Relaxed structures from a DFT study of AlMe2Cl adsorbed on a free monolayer of WS2

They can include metastable forms and reference structures, such as a clean host or a free molecule. Learned potentials proposed many of the starting structures, and made any amorphous part.

A slab (AlC2ClH6S32W16), relaxed in r2SCAN+rVV10 with the first atom held:
58
Lattice="12.6823 0 0 -6.3411 10.9832 0 0 0 24" pbc="T T F"
S 1.585 0.915 5
S 4.753 0.917 4.975
S 7.93 0.915 4.971
S 11.104 0.919 4.978
S 0.001 3.652 4.974
S 3.172 3.652 4.977
S 6.342 3.659 4.971
S 9.513 3.657 4.971
S -1.585 6.405 4.969
S 1.586 6.404 4.968
S 4.757 6.402 4.969
S 7.929 6.404 4.97
S -3.173 9.153 4.975
S 0.001 9.152 4.969
S 3.173 9.152 4.969
S 6.346 9.153 4.972
W 6.345 1.829 6.533
W 9.514 1.829 6.537
W -1.584 4.576 6.531
W 1.585 4.575 6.533
W 4.758 4.574 6.535
W 7.928 4.574 6.534
W -3.169 7.319 6.533
W 0.001 7.32 6.53
W 3.172 7.32 6.53
W 6.342 7.318 6.53
W -4.755 10.057 6.546
W -1.583 10.066 6.533
W 1.587 10.066 6.532
W 4.757 10.067 6.533
W -0.006 1.834 6.554
W 3.179 1.831 6.551
S 1.587 0.908 8.116
S 4.77 0.909 8.097
S 7.928 0.912 8.096
S 11.09 0.909 8.106
S -0.002 3.675 8.097
S 3.171 3.67 8.102
S 6.344 3.659 8.098
S 9.514 3.661 8.098
S -1.583 6.405 8.094
S 1.586 6.407 8.094
S 4.757 6.406 8.094
S 7.927 6.405 8.096
S -3.161 9.145 8.1
S 0.003 9.15 8.094
S 3.171 9.15 8.094
S 6.332 9.141 8.092
H 3.687 2.312 10.68
H -4.677 9.164 10.711
Al 1.608 0.772 10.912
H 6.359 9.724 11.044
H 4.177 0.66 11.082
C 3.411 1.421 11.247
Cl 0.052 2.211 11.166
C -5.268 9.914 11.241
H 3.455 1.7 12.306
H -5.105 9.739 12.312

A slab (AlC2ClH6S32W16), relaxed in r2SCAN+rVV10 with the first atom held:
58
Lattice="12.6823 0 0 -6.3411 10.9832 0 0 0 24" pbc="T T F"
S 1.585 0.915 5
S 4.752 0.916 4.974
S 7.928 0.912 4.966
S 11.104 0.915 4.974
S 0.002 3.656 4.974
S 3.17 3.656 4.974
S 6.342 3.66 4.963
S 9.514 3.661 4.963
S -1.582 6.409 4.966
S 1.586 6.406 4.971
S 4.754 6.408 4.965
S 7.929 6.408 4.962
S -3.175 9.157 4.976
S 0 9.154 4.972
S 3.174 9.155 4.972
S 6.346 9.158 4.973
W -0.008 1.835 6.549
W 3.179 1.835 6.547
W 6.344 1.831 6.527
W 9.512 1.831 6.527
W -1.586 4.578 6.527
W 1.586 4.577 6.536
W 4.759 4.577 6.527
W 7.928 4.576 6.524
W -3.17 7.321 6.528
W 0.001 7.322 6.533
W 3.172 7.322 6.532
W 6.342 7.32 6.525
W -1.584 10.068 6.537
W 1.587 10.068 6.533
W 4.758 10.069 6.538
W -4.757 10.059 6.551
S 1.587 0.918 8.115
S 4.77 0.916 8.096
S 7.928 0.918 8.091
S 11.083 0.918 8.1
S -0.007 3.673 8.096
S 3.18 3.672 8.097
S 6.345 3.663 8.089
S 9.51 3.662 8.089
S -1.586 6.406 8.092
S 1.587 6.408 8.097
S 4.76 6.407 8.091
S 7.926 6.404 8.089
S -3.165 9.141 8.099
S 6.336 9.136 8.097
S 0.002 9.152 8.097
S 3.171 9.152 8.098
H 2.071 3.516 10.788
H 4.138 0.564 10.912
Al 1.583 0.968 10.911
H -3.061 9.999 10.885
H 0.335 3.228 10.979
Cl 6.163 10.761 11.119
C 3.251 0.037 11.27
C 1.327 2.865 11.252
H 1.426 2.998 12.337
H -2.998 10.95 12.361

The free adsorbate (AlC2ClH6), relaxed in r2SCAN+rVV10:
10
AlC2ClH6
Al -0.44 0.406 -0.049
C -0.984 -1.453 -0.025
H -2.019 -1.592 -0.341
H -0.894 -1.867 0.985
H -0.346 -2.069 -0.665
C 1.38 1.06 0.056
H 2.121 0.263 0.136
H 1.508 1.723 0.917
H 1.626 1.66 -0.825
Cl -1.953 1.87 -0.188
